Relaxed surfaces of NaSnP (P63mc)

Miller indices refer to the conventional cell with roughly a = 3.9 Å, c = 11.6 Å. A slab's termination, or an adsorbate's site, needn't be the most stable one. Unless it was free, the lattice is the bulk crystal's, which may come from another functional.

A (0001) slab (2 Na, 2 P and 2 Sn atoms), relaxed in r2SCAN+rVV10 with the first 3 atoms held:
6
Lattice="3.888 0 0 -1.944 3.3671 0 0 0 23.7916" pbc="T T F"
P 0 2.245 9.309
Sn 0 0 10.621
Na 0 2.245 13.171
Na 1.944 1.122 7.545
P 1.944 1.122 14.858
Sn 0 0 16.198
